Relaxed point defects in SrCa2O3 (P-3m1)

Each is one defect in a periodic cell, named by the atoms that it adds and removes. Nearby atoms may have rearranged, and its site needn't be the most stable one. Unless it was free, the lattice is the bulk crystal's, which may come from another functional.

One interstitial P atom (Ca18O27PSr9, charge +1), relaxed in r2SCAN:
55
Lattice="-10.4221 0 0 -5.2111 -9.0258 0 -5.2111 3.0086 8.5348" pbc="T T T"
Sr -13.945 -6.131 0.139
Sr -6.891 -6.081 0.117
Sr -10.428 -6.027 0.078
O -10.422 -2.27 1.446
O -13.562 -8.111 1.503
O -10.364 -8.061 1.547
O -5.201 -4.824 1.548
O -3.485 -2.055 1.505
O -6.956 -2.029 1.502
O -12.183 -5.053 1.58
O -8.642 -5.078 1.577
O -7.246 -8.207 1.689
P -16.024 -8.25 2.048
Ca -8.678 -1.016 2.747
Ca -12.116 -7.06 2.917
Ca -10.409 -4.067 2.904
Ca -13.813 -3.936 2.898
Ca -7.031 -3.896 2.9
Ca -12.268 -1.242 2.867
Ca -5.226 -1.037 2.879
Ca -8.753 -7.021 2.981
Ca -15.574 -6.193 3.312
O -10.607 0.494 3.728
O -10.401 -6.053 4.334
O -7.056 -5.905 4.348
O -15.62 -3.09 4.279
O -12.118 -3.025 4.306
O -8.735 -2.967 4.268
O -13.898 -0.093 4.275
O -6.961 -0.059 4.259
O -13.72 -5.933 4.374
Ca -6.981 -2.021 5.643
Ca -5.209 0.886 5.574
Ca -12.187 1.009 5.568
Ca -8.613 1.03 5.597
Ca -12.125 -5.026 5.666
Ca -8.666 -4.998 5.653
Ca -10.411 -2.179 5.746
Ca -13.885 -2.04 5.676
Ca -15.627 -4.89 5.817
O -12.104 -1.072 6.949
O -8.736 -1.024 6.912
O -13.789 1.898 6.925
O -10.38 1.973 6.864
O -17.376 -3.992 7.049
O -15.628 -1.046 6.98
O -6.969 1.919 6.969
O -10.418 -4.095 7.053
O -13.869 -4.013 7.091
Sr -15.531 2.728 8.228
Sr -17.399 -0.121 8.495
Sr -13.852 -0.113 8.506
Sr -10.42 -0.013 8.466
Sr -8.712 2.941 8.495
Sr -12.094 2.954 8.496

One interstitial P atom (Ca18O27PSr9, charge +3), relaxed in r2SCAN:
55
Lattice="-10.4221 0 0 -5.2111 -9.0258 0 -5.2111 3.0086 8.5348" pbc="T T T"
Sr -8.728 -3.071 0.018
Sr -7.001 -0.001 0.022
Sr -10.432 -6.013 0.069
O -5.253 -4.871 1.528
O -10.576 -2.299 1.518
O -6.959 -2.019 1.519
O -3.472 -1.973 1.514
O -6.236 -8.076 1.635
O -10.42 -8.047 1.552
O -12.217 -5.082 1.57
O -8.635 -5.108 1.584
O -14.133 -7.541 1.833
P -10.002 0.355 2.074
Ca -10.46 -4.09 2.904
Ca -6.983 -4 2.897
Ca -13.876 -3.95 2.888
Ca -12.238 -1.221 2.88
Ca -5.187 -1.027 2.874
Ca -12.143 -6.972 2.975
Ca -8.775 -6.992 2.992
Ca -8.436 -1.378 3.042
Ca -15.671 -6.377 3.154
O -10.223 0.227 3.684
O -6.963 -0.057 4.225
O -13.843 -0.027 4.21
O -10.445 -6.08 4.319
O -7.042 -5.987 4.338
O -8.712 -3.111 4.327
O -12.16 -3.013 4.286
O -5.239 -3.042 4.275
O -13.893 -5.913 4.365
Ca -5.239 0.868 5.547
Ca -12.222 -4.995 5.607
Ca -8.678 -5.018 5.64
Ca -8.675 1.006 5.59
Ca -10.445 -2.162 5.69
Ca -13.903 -2.022 5.657
Ca -6.925 -2.049 5.694
Ca -12.238 1.022 5.662
Ca -15.65 -4.922 5.773
O -12.137 -1.038 6.943
O -8.774 -1.018 6.878
O -7.082 1.911 6.907
O -10.446 -4.063 7.009
O -15.643 -1.024 6.97
O -13.853 1.928 6.963
O -10.475 2.037 6.982
O -17.408 -4.013 7.081
O -13.879 -4.015 7.073
Sr -5.302 2.79 8.045
Sr -12.136 -3.001 8.532
Sr -8.735 -2.935 8.505
Sr -7.006 -0.085 8.502
Sr -10.456 0.027 8.483
Sr -8.756 2.966 8.469

One interstitial P atom (Ca18O27PSr9, charge +5), relaxed in r2SCAN:
55
Lattice="-10.4221 0 0 -5.2111 -9.0258 0 -5.2111 3.0086 8.5348" pbc="T T T"
Sr -8.646 -3.03 0.001
Sr -6.912 -0.029 0
Sr -10.424 -6.02 0.105
O -10.424 -8.032 1.613
O -12.167 -5.013 1.612
O -8.683 -5.013 1.613
O -5.212 -5.003 1.557
O -6.938 -2.016 1.556
O -3.488 -2.016 1.557
O -14.366 -8.298 1.685
O -6.479 -8.297 1.69
O -10.424 -1.467 1.685
P -10.422 -0.004 2.188
Ca -13.905 -4.01 2.918
Ca -6.944 -4.011 2.917
Ca -5.213 -1.012 2.917
Ca -12.076 -6.972 3.023
Ca -8.772 -6.973 3.024
Ca -10.425 -4.114 3.025
Ca -15.636 -6.551 3.115
Ca -12.572 -1.241 3.116
Ca -8.275 -1.243 3.119
O -10.42 -0.006 3.741
O -13.875 -6.008 4.306
O -6.975 -6.008 4.307
O -15.637 -3.01 4.315
O -12.16 -3.038 4.306
O -8.691 -3.041 4.306
O -6.927 0.015 4.305
O -3.499 0.013 4.307
O -10.424 -6.021 4.354
Ca -12.248 -4.967 5.62
Ca -8.602 -4.969 5.621
Ca -5.213 0.902 5.622
Ca -10.424 -2.08 5.692
Ca -12.226 1.038 5.695
Ca -8.624 1.036 5.692
Ca -15.637 -4.952 5.762
Ca -13.956 -2.04 5.762
Ca -6.893 -2.04 5.764
O -10.425 -3.923 6.988
O -12.162 -1.005 6.992
O -8.69 -1.004 6.989
O -13.824 1.959 6.989
O -10.424 2.003 6.992
O -7.029 1.959 6.988
O -17.391 -4.023 7.088
O -13.879 -4.026 7.088
O -15.636 -0.984 7.089
Sr -10.428 -6.018 7.947
Sr -12.159 -2.963 8.533
Sr -8.69 -2.962 8.533
Sr -10.424 -0.002 8.531
Sr -6.994 -0.023 8.532
Sr -8.727 2.98 8.532

One interstitial P atom (Ca18O27PSr9, atomic moments summing to 0.6 μB), loosely relaxed in r2SCAN:
55
Lattice="-10.4221 0 0 -5.2111 -9.0258 0 -5.2111 3.0086 8.5348" pbc="T T T"
Sr -12.138 -8.976 0.009
Sr -8.706 -8.973 0.006
Sr -13.851 -6.001 0.014
Sr -10.421 -5.966 0.043
Sr -6.986 -6 0.009
Sr -10.418 0.005 0.086
O -10.408 -2.102 1.297
O -13.858 -7.978 1.541
O -6.984 -7.978 1.539
O -5.21 -4.955 1.466
O -6.885 -2.002 1.492
O -3.532 -1.998 1.493
O -10.421 -7.99 1.557
O -12.164 -4.986 1.565
O -8.675 -4.989 1.563
Ca -15.634 -6.767 2.787
Ca -12.426 -0.992 2.828
Ca -8.431 -1.014 2.826
Ca -12.141 -6.958 2.928
Ca -8.705 -6.951 2.925
Ca -13.902 -3.989 2.909
Ca -6.94 -3.989 2.909
Ca -10.424 -3.835 2.941
Ca -5.214 -0.976 2.912
O -10.437 -1.365 3.688
O -13.901 -5.983 4.284
O -10.42 -5.98 4.306
O -6.946 -5.975 4.283
O -12.306 -3.119 4.322
O -8.537 -3.106 4.324
O -5.209 -2.989 4.256
O -6.872 0.032 4.289
O -3.547 0.035 4.289
P -10.416 0.119 4.289
Ca -15.631 -4.995 5.642
Ca -13.913 -2.012 5.644
Ca -6.923 -2.009 5.647
Ca -12.162 -4.993 5.655
Ca -8.677 -4.992 5.655
Ca -5.211 1.026 5.666
Ca -10.41 -2.184 5.795
Ca -12.371 1.128 5.755
Ca -8.47 1.128 5.764
O -17.345 -3.992 7.034
O -13.917 -3.988 7.034
O -15.63 -0.999 6.997
O -12.154 -1.012 6.973
O -8.677 -1.016 6.982
O -10.418 2.047 6.993
O -10.42 -4.038 7.067
O -13.931 2.062 7.065
O -6.906 2.061 7.068
Sr -17.375 -0.015 8.532
Sr -13.879 -0.022 8.526
Sr -10.418 0.025 8.466

One interstitial P atom (Ca18O27PSr9, charge +2, atomic moments summing to 0.6 μB), loosely relaxed in r2SCAN:
55
Lattice="-10.4221 0 0 -5.2111 -9.0258 0 -5.2111 3.0086 8.5348" pbc="T T T"
Sr -13.917 -6.106 0.107
Sr -10.428 -6.031 0.071
Sr -6.918 -6.044 0.058
O -13.657 -8.115 1.542
O -10.368 -8.059 1.548
O -5.201 -4.879 1.536
O -10.443 -2.076 1.503
O -3.498 -2.063 1.513
O -6.955 -2.033 1.511
O -8.658 -5.059 1.57
O -12.164 -5.029 1.58
O -7.22 -8.252 1.707
P -16.068 -8.222 2.006
Ca -8.621 -1.039 2.808
Ca -12.119 -7.051 2.918
Ca -13.821 -3.957 2.9
Ca -10.41 -4.043 2.914
Ca -7.01 -3.923 2.894
Ca -12.34 -1.279 2.927
Ca -5.228 -1.043 2.876
Ca -8.766 -7.008 2.983
Ca -15.532 -6.212 3.301
O -10.627 0.389 3.566
O -10.398 -6.042 4.33
O -7.022 -5.944 4.324
O -15.615 -3.097 4.278
O -12.127 -3.039 4.323
O -8.715 -2.978 4.27
O -13.898 -0.097 4.272
O -6.952 -0.056 4.263
O -13.72 -5.954 4.387
Ca -8.644 -5 5.629
Ca -5.198 0.882 5.565
Ca -12.198 1.003 5.582
Ca -8.574 1.02 5.633
Ca -12.124 -5.021 5.664
Ca -10.4 -2.181 5.736
Ca -13.904 -2.045 5.699
Ca -6.965 -2.022 5.657
Ca -15.626 -4.899 5.821
O -8.727 -1.023 6.927
O -13.78 1.902 6.916
O -10.387 1.956 6.854
O -17.379 -4.003 7.048
O -12.109 -1.07 6.953
O -15.628 -1.028 7.006
O -6.958 1.929 6.975
O -10.408 -4.078 7.057
O -13.868 -4.024 7.096
Sr -5.092 2.76 8.164
Sr -17.391 -0.088 8.514
Sr -13.861 -0.089 8.518
Sr -10.425 -0.009 8.475
Sr -8.731 2.923 8.483
Sr -12.1 2.962 8.515

One interstitial P atom (Ca18O27PSr9, charge +4, atomic moments summing to 0.6 μB), loosely relaxed in r2SCAN:
55
Lattice="-10.4221 0 0 -5.2111 -9.0258 0 -5.2111 3.0086 8.5348" pbc="T T T"
Sr -8.678 -3.004 0.011
Sr -6.954 -0.014 0.013
Sr -10.432 -6.014 0.063
O -5.236 -4.987 1.526
O -6.918 -2.028 1.521
O -3.511 -2.002 1.526
O -6.337 -8.376 1.554
O -10.415 -8.023 1.57
O -12.179 -5.003 1.569
O -8.685 -5.024 1.573
O -14.197 -8.005 1.706
O -10.588 -1.758 1.705
P -10.212 -0.122 1.983
Ca -13.931 -3.994 2.891
Ca -6.935 -4.035 2.891
Ca -5.187 -1.008 2.888
Ca -12.142 -6.978 2.961
Ca -8.812 -6.951 3.005
Ca -15.643 -6.649 3.033
Ca -10.452 -4.052 2.965
Ca -12.486 -1.184 3.032
Ca -8.224 -1.274 3.136
O -10.289 -0.077 3.59
O -13.913 -5.987 4.289
O -10.452 -6.004 4.331
O -6.981 -6.026 4.272
O -8.681 -3.07 4.298
O -12.196 -3.014 4.289
O -5.236 -2.996 4.298
O -6.895 0.021 4.296
O -3.486 0.027 4.272
Ca -12.265 -4.957 5.573
Ca -8.608 -4.968 5.596
Ca -10.426 -2.064 5.637
Ca -5.216 0.907 5.595
Ca -8.639 1.03 5.638
Ca -15.645 -4.968 5.721
Ca -13.944 -2.023 5.722
Ca -12.24 1.046 5.676
Ca -6.893 -2.042 5.761
O -10.434 -3.903 6.937
O -8.714 -0.99 6.937
O -7.05 1.957 6.936
O -12.164 -0.992 6.964
O -13.831 1.964 6.966
O -10.438 2 6.964
O -17.397 -4.026 7.068
O -13.884 -4.023 7.065
O -15.639 -0.977 7.067
Sr -10.459 -6.001 7.86
Sr -12.157 -2.958 8.497
Sr -8.711 -2.964 8.524
Sr -10.433 0.005 8.496
Sr -7.004 -0.003 8.522
Sr -8.73 2.974 8.495

One interstitial Fe atom (Ca18FeO27Sr9, charge +2, atomic moments summing to 3.8 μB), loosely relaxed in r2SCAN:
55
Lattice="-10.4221 0 0 -5.2111 -9.0258 0 -5.2111 3.0086 8.5348" pbc="T T T"
Sr -13.897 -6.007 0.025
Sr -6.926 -6.001 0.016
Sr -12.16 -2.999 0.028
Sr -8.657 -3.003 0.015
Sr -6.936 -0.008 0.023
Sr -3.466 -0.007 0.027
Sr -10.416 -6.014 0.069
O -14.06 -8.12 1.559
O -10.423 -8.025 1.575
O -6.866 -8.038 1.572
O -12.161 -5.013 1.576
O -8.671 -5.008 1.567
O -5.198 -4.987 1.558
O -6.918 -2.009 1.559
O -3.489 -2.016 1.572
O -10.385 -1.926 1.572
Fe -10.603 -0.103 2.022
Ca -12.132 -7.006 2.943
Ca -8.691 -7.002 2.935
Ca -13.911 -4.016 2.919
Ca -10.408 -4.026 2.936
Ca -6.923 -4 2.911
Ca -5.221 -1.013 2.917
Ca -15.59 -6.757 3.032
Ca -8.437 -1.102 3.03
Ca -12.486 -1.193 3.145
O -10.446 -0.005 4.1
O -17.356 -5.986 4.285
O -13.875 -5.991 4.301
O -10.41 -6.011 4.287
O -12.182 -3.055 4.317
O -15.623 -3.002 4.317
O -8.65 -3.013 4.285
O -6.915 0.003 4.299
O -3.525 0 4.317
Ca -12.203 -4.986 5.609
Ca -8.608 -4.971 5.578
Ca -10.408 -1.995 5.637
Ca -12.141 1.01 5.637
Ca -5.207 0.95 5.607
Ca -15.629 -4.981 5.719
Ca -6.918 -2.018 5.721
Ca -8.67 1.01 5.654
Ca -13.942 -2.033 5.752
O -10.406 -3.927 6.938
O -13.817 1.977 6.939
O -12.15 -1 7.004
O -8.676 -0.993 7.011
O -10.408 2.008 7.01
O -6.984 1.983 6.976
O -17.374 -4.014 7.053
O -13.886 -4.016 7.062
O -15.631 -0.992 7.062
Sr -10.361 -5.978 8.024
Sr -10.412 0.006 8.531

One interstitial Fe atom (Ca18FeO27Sr9, charge +4, atomic moments summing to 3.8 μB), relaxed in r2SCAN:
55
Lattice="-10.4221 0 0 -5.2111 -9.0258 0 -5.2111 3.0086 8.5348" pbc="T T T"
Sr -10.421 -6.021 0.053
O -5.214 -4.983 1.53
O -6.922 -2.026 1.53
O -3.505 -2.025 1.525
O -14.128 -8.158 1.567
O -6.739 -8.131 1.595
O -10.425 -8.034 1.559
O -12.164 -5.014 1.557
O -8.677 -5.011 1.561
O -10.408 -1.774 1.598
Fe -10.432 -0.009 2.164
Ca -12.121 -6.997 2.943
Ca -8.718 -7.005 2.936
Ca -10.427 -4.053 2.942
Ca -13.899 -4.015 2.883
Ca -6.941 -4.009 2.886
Ca -5.214 -1.01 2.884
Ca -15.629 -6.62 3.045
Ca -12.519 -1.214 3.049
Ca -8.336 -1.204 3.048
O -10.446 -0.015 4.031
O -13.884 -5.99 4.273
O -10.416 -6.021 4.272
O -6.959 -5.984 4.272
O -15.631 -3.011 4.285
O -12.184 -3.039 4.276
O -8.661 -3.039 4.272
O -6.916 -0.004 4.271
O -3.512 -0.01 4.275
Ca -12.218 -4.986 5.578
Ca -8.627 -4.981 5.581
Ca -10.421 -2.039 5.629
Ca -5.216 0.934 5.582
Ca -12.184 1.016 5.628
Ca -8.657 1.016 5.632
Ca -15.631 -4.975 5.721
Ca -13.937 -2.032 5.724
Ca -6.912 -2.026 5.72
O -10.419 -3.951 6.936
O -13.839 1.974 6.935
O -7.004 1.972 6.939
O -17.375 -4.016 7.046
O -13.882 -4.018 7.044
O -15.631 -0.995 7.046
O -12.16 -1.005 6.97
O -8.687 -1.006 6.973
O -10.425 2.006 6.974
Sr -10.423 -6.018 8.009
Sr -12.145 -2.994 8.516
Sr -8.696 -2.987 8.515
Sr -13.874 0.002 8.514
Sr -10.421 -0.003 8.504
Sr -6.972 -0.001 8.516
Sr -12.147 2.986 8.515
Sr -8.696 2.987 8.517

One interstitial Fe atom (Ca18FeO27Sr9, atomic moments summing to 2.1 μB), loosely relaxed in r2SCAN:
55
Lattice="-10.4221 0 0 -5.2111 -9.0258 0 -5.2111 3.0086 8.5348" pbc="T T T"
Sr -6.896 -6.07 0.046
Sr -10.422 -6.019 0.046
Sr -8.653 -3.009 0.027
Sr -6.935 -0.034 0.026
Sr -3.405 -0.024 0.047
Sr -13.945 -6.078 0.052
Sr -12.133 -2.939 0.053
Fe -10.762 0.185 1.495
O -13.938 -8.127 1.58
O -10.446 -8.023 1.567
O -12.16 -5.017 1.563
O -8.698 -4.999 1.568
O -5.203 -4.985 1.575
O -6.916 -2.028 1.555
O -3.498 -2.033 1.577
O -10.356 -1.921 1.581
O -7.139 -7.916 1.708
Ca -12.171 -7.036 2.917
Ca -13.911 -4.006 2.905
Ca -10.418 -3.997 2.915
Ca -6.926 -3.995 2.902
Ca -5.218 -1.034 2.901
Ca -8.746 -6.989 2.953
Ca -15.621 -6.884 3.034
Ca -12.277 -1.087 3.038
Ca -8.628 -1.038 2.953
O -17.348 -5.972 4.298
O -13.896 -5.994 4.275
O -10.433 -6.012 4.314
O -15.629 -3.013 4.318
O -12.182 -3.027 4.277
O -8.65 -3.017 4.27
O -13.928 -0.047 4.299
O -10.392 -0.02 4.347
O -6.925 -0.031 4.271
Ca -12.224 -4.98 5.564
Ca -8.593 -4.96 5.554
Ca -5.214 0.894 5.554
Ca -12.104 0.969 5.631
Ca -15.623 -5.002 5.708
Ca -13.905 -2.026 5.71
Ca -10.403 -1.983 5.653
Ca -6.944 -2.012 5.699
Ca -8.696 0.971 5.653
O -10.41 -3.913 6.862
O -13.696 1.886 6.916
O -7.027 1.942 6.862
O -17.38 -4.025 7.04
O -13.885 -4.022 7.042
O -15.63 -0.991 7.039
O -12.151 -1.037 7.03
O -10.39 2.011 7.029
O -8.651 -1.025 7.055
Sr -10.331 -6.07 7.753
Sr -10.403 -0.013 8.529

One interstitial Fe atom (Ca18FeO27Sr9, charge -2), relaxed in r2SCAN:
55
Lattice="-10.4221 0 0 -5.2111 -9.0258 0 -5.2111 3.0086 8.5348" pbc="T T T"
Sr -10.426 -6.02 0.04
Sr -13.97 -6.095 0.063
Sr -6.879 -6.09 0.061
Sr -12.137 -2.918 0.06
Sr -8.715 -2.905 0.065
Sr -7.057 -0.028 0.065
Sr -3.386 -0.027 0.059
Fe -10.383 -0.006 1.265
O -10.423 -8.027 1.564
O -12.163 -5.013 1.561
O -8.685 -5.016 1.563
O -5.212 -4.97 1.564
O -6.899 -2.036 1.566
O -3.513 -2.03 1.564
O -13.832 -7.985 1.742
O -7.003 -8.001 1.727
O -10.432 -2.075 1.735
Ca -15.635 -7.013 2.941
Ca -12.159 -7.022 2.935
Ca -8.685 -7.024 2.932
Ca -13.916 -4.003 2.903
Ca -10.424 -4.011 2.932
Ca -6.931 -4.004 2.904
Ca -12.167 -1.007 2.941
Ca -8.669 -1.015 2.945
Ca -5.211 -1.025 2.906
O -17.354 -5.973 4.288
O -13.913 -5.971 4.295
O -10.421 -6.02 4.326
O -15.634 -3.011 4.326
O -12.21 -3.02 4.294
O -8.639 -3.024 4.291
O -13.928 -0.042 4.29
O -6.914 -0.038 4.294
O -10.424 -0.003 4.391
Ca -12.242 -4.97 5.562
Ca -8.608 -4.977 5.556
Ca -10.424 -1.966 5.641
Ca -5.208 0.911 5.557
Ca -12.121 0.978 5.641
Ca -8.724 0.98 5.639
Ca -15.636 -5.03 5.698
Ca -13.887 -2 5.7
Ca -6.96 -2.003 5.7
O -10.428 -3.836 6.839
O -13.746 1.916 6.821
O -7.112 1.914 6.848
O -17.389 -4.022 7.049
O -13.884 -4.022 7.052
O -15.636 -0.985 7.052
O -12.178 -1.014 7.054
O -8.665 -1.018 7.052
O -10.426 2.022 7.052
Sr -10.424 -6.023 7.696
Sr -10.422 -0.004 8.529

One interstitial Fe atom (Ca18FeO27Sr9, charge -1, atomic moments summing to 1.3 μB), loosely relaxed in r2SCAN:
55
Lattice="-10.4221 0 0 -5.2111 -9.0258 0 -5.2111 3.0086 8.5348" pbc="T T T"
Sr -10.421 -6.021 0.041
Sr -8.651 -3.018 0.03
Sr -6.926 -0.03 0.03
Sr -13.954 -6.088 0.053
Sr -6.888 -6.12 0.062
Sr -12.129 -2.926 0.052
Sr -3.359 -0.004 0.062
Fe -10.796 0.204 1.354
O -6.914 -2.028 1.549
O -13.893 -8.106 1.597
O -10.441 -8.019 1.574
O -12.162 -5.015 1.559
O -8.701 -5.005 1.572
O -5.206 -4.982 1.572
O -10.351 -1.972 1.596
O -3.503 -2.031 1.572
O -7.137 -7.918 1.828
Ca -12.182 -7.038 2.915
Ca -13.911 -4.006 2.903
Ca -10.42 -3.988 2.916
Ca -6.93 -3.995 2.901
Ca -8.693 -1.001 2.923
Ca -5.218 -1.032 2.902
Ca -8.758 -6.981 2.972
Ca -15.638 -6.946 3.012
Ca -12.232 -1.041 3.016
O -17.348 -5.962 4.312
O -13.897 -5.993 4.273
O -10.437 -6.011 4.316
O -15.631 -3.013 4.316
O -12.183 -3.026 4.273
O -8.65 -3.016 4.274
O -13.935 -0.051 4.314
O -6.926 -0.03 4.274
O -10.397 -0.017 4.389
Ca -12.216 -4.984 5.569
Ca -8.604 -4.963 5.562
Ca -5.218 0.901 5.563
Ca -12.103 0.968 5.636
Ca -15.621 -5.011 5.699
Ca -13.897 -2.023 5.699
Ca -10.408 -1.981 5.651
Ca -6.952 -2.006 5.685
Ca -8.702 0.974 5.651
O -10.402 -3.894 6.84
O -7.042 1.926 6.84
O -13.67 1.873 6.929
O -17.38 -4.023 7.04
O -13.889 -4.018 7.035
O -12.15 -1.051 7.037
O -15.631 -0.994 7.041
O -10.378 2.017 7.038
O -8.649 -1.026 7.057
Sr -10.341 -6.065 7.737
Sr -10.403 -0.015 8.529

One interstitial Fe atom (Ca18FeO27Sr9, charge +1, atomic moments summing to 3 μB), loosely relaxed in r2SCAN:
55
Lattice="-10.4221 0 0 -5.2111 -9.0258 0 -5.2111 3.0086 8.5348" pbc="T T T"
Sr -13.909 -6.021 0.043
Sr -6.932 -6.025 0.039
Sr -12.16 -2.993 0.041
Sr -8.681 -2.995 0.038
Sr -5.205 -3.007 0.002
Sr -6.955 -0.012 0.041
Sr -3.459 -0.011 0.04
Sr -10.417 -6.015 0.062
O -13.887 -8.021 1.591
O -10.42 -8.026 1.57
O -6.95 -8.021 1.595
O -12.159 -5.012 1.573
O -8.678 -5.01 1.573
O -5.211 -4.986 1.571
O -10.42 -1.999 1.59
O -6.923 -2.021 1.57
O -3.494 -2.019 1.572
Fe -10.421 0.013 1.852
Ca -12.148 -7.016 2.934
Ca -8.689 -7.017 2.931
Ca -13.906 -4.003 2.92
Ca -10.42 -4.017 2.932
Ca -6.931 -4.001 2.923
Ca -5.209 -1.017 2.919
Ca -15.631 -6.803 3.044
Ca -12.336 -1.108 3.039
Ca -8.5 -1.11 3.038
O -10.417 0.002 4.158
O -17.368 -5.983 4.303
O -13.894 -5.984 4.305
O -10.418 -6.016 4.304
O -15.629 -3.006 4.317
O -12.186 -3.023 4.303
O -8.656 -3.024 4.302
O -13.921 -0.018 4.303
O -6.918 -0.017 4.303
Ca -12.213 -4.98 5.595
Ca -8.624 -4.98 5.594
Ca -10.421 -1.992 5.647
Ca -5.207 0.937 5.593
Ca -12.146 0.997 5.645
Ca -8.695 0.997 5.648
Ca -15.632 -4.985 5.721
Ca -13.914 -2.017 5.724
Ca -6.923 -2.02 5.721
O -10.418 -3.936 6.946
O -13.825 1.968 6.944
O -7.012 1.967 6.944
O -12.156 -1.002 7.021
O -8.682 -1.003 7.016
O -10.419 2.009 7.017
O -17.372 -4.013 7.055
O -13.89 -4.016 7.051
O -15.633 -0.996 7.051
Sr -10.419 -6.021 8.027

One interstitial Fe atom (Ca18FeO27Sr9, charge +3, atomic moments summing to 4.7 μB), loosely relaxed in r2SCAN:
55
Lattice="-10.4221 0 0 -5.2111 -9.0258 0 -5.2111 3.0086 8.5348" pbc="T T T"
Sr -6.937 -5.999 0.005
Sr -3.474 -6 0.007
Sr -8.667 -3.005 0.007
Sr -1.752 -3.013 0.006
Sr -6.936 -0.01 0.01
Sr -3.485 -0.014 0.007
Sr -10.424 -6.019 0.072
O -5.209 -4.98 1.546
O -6.916 -2.023 1.545
O -3.499 -2.021 1.546
O -14.098 -8.136 1.589
O -6.753 -8.133 1.59
O -10.419 -8.031 1.572
O -12.163 -5.009 1.574
O -8.673 -5.007 1.569
O -10.422 -1.78 1.59
Fe -10.425 -0.001 2.178
Ca -12.119 -6.999 2.948
Ca -8.715 -6.999 2.944
Ca -10.418 -4.052 2.949
Ca -13.903 -4.004 2.907
Ca -6.935 -4.004 2.909
Ca -5.208 -1.013 2.907
Ca -15.629 -6.622 3.065
Ca -12.501 -1.201 3.066
Ca -8.336 -1.201 3.065
O -10.418 -0.002 4.056
O -13.878 -5.986 4.293
O -10.417 -6.018 4.279
O -6.961 -5.985 4.293
O -15.63 -3.008 4.306
O -12.174 -3.036 4.293
O -8.664 -3.036 4.293
O -6.911 0 4.293
O -3.506 0.001 4.293
Ca -12.211 -4.98 5.6
Ca -8.628 -4.981 5.603
Ca -5.208 0.939 5.605
Ca -12.175 1.014 5.648
Ca -15.63 -4.964 5.735
Ca -13.936 -2.029 5.733
Ca -10.421 -2.028 5.652
Ca -6.9 -2.03 5.738
Ca -8.661 1.018 5.654
O -10.42 -3.943 6.961
O -12.159 -1.001 7
O -8.682 -1.003 6.994
O -13.833 1.973 6.956
O -10.422 2.009 6.997
O -7.003 1.975 6.962
O -17.38 -4.019 7.058
O -13.88 -4.016 7.061
O -15.628 -0.989 7.061
Sr -10.416 -6.017 8.035
Sr -10.414 0.002 8.512
